Relaxed structures: Pt(111) on TiO2(101) (rutile structure)

The metal film is strained to fit the substrate, and the learned potential PET-MAD placed it. DFT then relaxed the substrate's upper half and the film's two nearest planes, with the rest of the film rigid.

The strained film alone (60 Pt atoms), relaxed in r2SCAN+rVV10:
60
Lattice="-5.4516 4.5833 0 -10.9033 -9.1667 0 0 0 28.729" pbc="T T F"
Pt -10.537 -8.494 16.347
Pt -13.438 -4.805 16.344
Pt -1.805 -1.144 16.345
Pt -2.171 1.614 16.345
Pt -4.711 2.529 16.344
Pt -8.366 -6.671 16.352
Pt -10.9 -5.74 16.359
Pt -6.199 -4.831 16.368
Pt -8.732 -3.916 16.359
Pt -11.284 -2.996 16.358
Pt -3.992 -2.982 16.372
Pt -6.546 -2.068 16.361
Pt -9.107 -1.165 16.364
Pt -4.342 -0.219 16.358
Pt -6.888 0.692 16.368
Pt -11.506 -7.219 18.629
Pt -14.05 -6.298 18.626
Pt -9.332 -5.391 18.625
Pt -11.873 -4.472 18.633
Pt -14.416 -3.553 18.634
Pt -7.156 -3.544 18.631
Pt -9.701 -2.634 18.628
Pt -12.24 -1.715 18.636
Pt -4.973 -1.706 18.625
Pt -7.516 -0.789 18.629
Pt -10.06 0.124 18.634
Pt -2.786 0.124 18.622
Pt -5.328 1.045 18.628
Pt -7.875 1.961 18.63
Pt -5.693 3.788 18.628
Pt -9.925 -6.87 20.869
Pt -12.469 -5.954 20.869
Pt -15.013 -5.037 20.869
Pt -7.744 -5.037 20.869
Pt -10.288 -4.12 20.869
Pt -12.832 -3.204 20.869
Pt -5.563 -3.204 20.869
Pt -8.107 -2.287 20.869
Pt -10.651 -1.37 20.869
Pt -3.383 -1.37 20.869
Pt -5.927 -0.454 20.869
Pt -8.471 0.463 20.869
Pt -1.202 0.463 20.869
Pt -3.746 1.38 20.869
Pt -6.29 2.296 20.869
Pt -10.53 -8.398 23.136
Pt -8.35 -6.565 23.136
Pt -10.894 -5.648 23.136
Pt -13.438 -4.731 23.136
Pt -6.169 -4.731 23.136
Pt -8.713 -3.815 23.136
Pt -11.257 -2.898 23.136
Pt -3.988 -2.898 23.136
Pt -6.532 -1.981 23.136
Pt -9.077 -1.065 23.136
Pt -1.808 -1.065 23.136
Pt -4.352 -0.148 23.136
Pt -6.896 0.769 23.136
Pt -2.171 1.685 23.136
Pt -4.715 2.602 23.136

The substrate's slab alone (64 O and 32 Ti atoms), relaxed in r2SCAN+rVV10:
96
Lattice="-5.4516 4.5833 0 -10.9033 -9.1667 0 0 0 28.729" pbc="T T F"
O -9.826 -5.907 5.5
O -12.551 -5.552 5.5
O -7.1 -5.551 5.5
O -9.826 -1.323 5.5
O -4.374 -1.323 5.5
O -7.1 -0.968 5.5
O -1.648 -0.968 5.5
O -4.374 3.26 5.5
Ti -11.277 -6.633 6.308
Ti -14.002 -4.825 6.308
Ti -8.551 -4.825 6.308
Ti -11.277 -2.05 6.308
Ti -5.825 -2.05 6.308
Ti -8.551 -0.242 6.308
Ti -3.099 -0.242 6.308
Ti -5.825 2.534 6.308
O -10.203 -8.261 6.947
O -10.203 -3.677 6.947
O -4.751 -3.677 6.947
O -12.928 -3.198 6.947
O -7.477 -3.198 6.947
O -4.751 0.906 6.947
O -7.477 1.386 6.947
O -2.025 1.386 6.947
O -11.411 -5.957 7.987
O -14.137 -5.501 7.987
O -8.685 -5.501 7.987
O -11.411 -1.374 7.987
O -5.959 -1.374 7.987
O -8.685 -0.917 7.987
O -3.234 -0.917 7.987
O -5.959 3.21 7.987
Ti -13.013 -7.032 8.649
Ti -15.739 -4.426 8.648
Ti -10.287 -4.426 8.648
Ti -13.013 -2.449 8.649
Ti -7.561 -2.449 8.649
Ti -10.287 0.157 8.648
Ti -4.836 0.157 8.648
Ti -7.561 2.135 8.649
O -11.8 -8.27 9.462
O -11.8 -3.686 9.462
O -6.348 -3.686 9.462
O -14.526 -3.189 9.462
O -9.074 -3.189 9.462
O -6.348 0.897 9.462
O -9.074 1.395 9.462
O -3.622 1.395 9.462
O -12.991 -5.986 10.417
O -7.539 -5.986 10.417
O -10.265 -5.472 10.417
O -7.539 -1.403 10.417
O -2.087 -1.403 10.417
O -10.265 -0.889 10.417
O -4.813 -0.889 10.417
O -4.813 3.695 10.417
Ti -9.06 -6.717 11.237
Ti -11.786 -4.74 11.237
Ti -6.335 -4.74 11.237
Ti -9.06 -2.134 11.237
Ti -3.609 -2.134 11.237
Ti -6.335 -0.157 11.237
Ti -0.883 -0.157 11.237
Ti -3.609 2.449 11.237
O -10.66 -7.791 11.9
O -13.385 -3.667 11.9
O -7.934 -3.667 11.9
O -10.66 -3.208 11.9
O -5.208 -3.208 11.9
O -7.934 0.917 11.9
O -2.482 0.917 11.9
O -5.208 1.375 11.9
O -14.595 -5.969 12.939
O -9.143 -5.969 12.939
O -11.869 -5.489 12.939
O -9.143 -1.385 12.939
O -3.691 -1.385 12.939
O -11.869 -0.906 12.939
O -6.417 -0.906 12.939
O -6.417 3.677 12.939
Ti -10.793 -7.117 13.58
Ti -13.519 -4.341 13.58
Ti -8.067 -4.341 13.58
Ti -10.793 -2.533 13.58
Ti -5.341 -2.533 13.58
Ti -8.067 0.242 13.58
Ti -2.616 0.242 13.58
Ti -5.341 2.05 13.58
O -12.245 -7.843 14.387
O -14.971 -3.615 14.387
O -9.519 -3.615 14.387
O -12.245 -3.26 14.387
O -6.793 -3.26 14.387
O -9.519 0.968 14.387
O -4.068 0.968 14.387
O -6.793 1.324 14.387

The strained film alone (60 Pt atoms), relaxed in r2SCAN+rVV10:
60
Lattice="-5.4516 4.5833 0 -10.9033 -9.1667 0 0 0 28.729" pbc="T T F"
Pt -11.189 -8.596 16.695
Pt -9.008 -6.763 16.695
Pt -11.552 -5.846 16.695
Pt -14.096 -4.93 16.695
Pt -6.827 -4.93 16.695
Pt -9.372 -4.013 16.695
Pt -11.916 -3.096 16.695
Pt -4.647 -3.096 16.695
Pt -7.191 -2.18 16.695
Pt -9.735 -1.263 16.695
Pt -2.466 -1.263 16.695
Pt -5.01 -0.346 16.695
Pt -7.554 0.57 16.695
Pt -2.83 1.487 16.695
Pt -5.374 2.404 16.695
Pt -12.18 -7.328 18.963
Pt -9.999 -5.494 18.963
Pt -12.543 -4.578 18.963
Pt -15.087 -3.661 18.963
Pt -7.818 -3.661 18.963
Pt -10.363 -2.744 18.963
Pt -12.907 -1.828 18.963
Pt -5.638 -1.828 18.963
Pt -8.182 -0.911 18.963
Pt -10.726 0.006 18.963
Pt -3.457 0.006 18.963
Pt -6.001 0.922 18.963
Pt -8.545 1.839 18.963
Pt -3.821 2.756 18.963
Pt -6.365 3.672 18.963
Pt -10.615 -6.997 21.202
Pt -13.159 -6.08 21.202
Pt -8.434 -5.163 21.202
Pt -10.978 -4.247 21.202
Pt -13.522 -3.33 21.202
Pt -6.254 -3.33 21.202
Pt -8.798 -2.413 21.202
Pt -11.342 -1.497 21.202
Pt -4.073 -1.497 21.202
Pt -6.617 -0.58 21.202
Pt -9.161 0.337 21.202
Pt -1.892 0.337 21.202
Pt -4.436 1.253 21.202
Pt -6.98 2.17 21.202
Pt -4.8 4.003 21.202
Pt -11.221 -8.524 23.469
Pt -9.04 -6.691 23.469
Pt -11.584 -5.774 23.469
Pt -14.128 -4.858 23.469
Pt -6.859 -4.858 23.469
Pt -9.403 -3.941 23.469
Pt -11.947 -3.024 23.469
Pt -4.679 -3.024 23.469
Pt -7.223 -2.108 23.469
Pt -9.767 -1.191 23.469
Pt -2.498 -1.191 23.469
Pt -5.042 -0.274 23.469
Pt -7.586 0.642 23.469
Pt -2.861 1.559 23.469
Pt -5.406 2.476 23.469
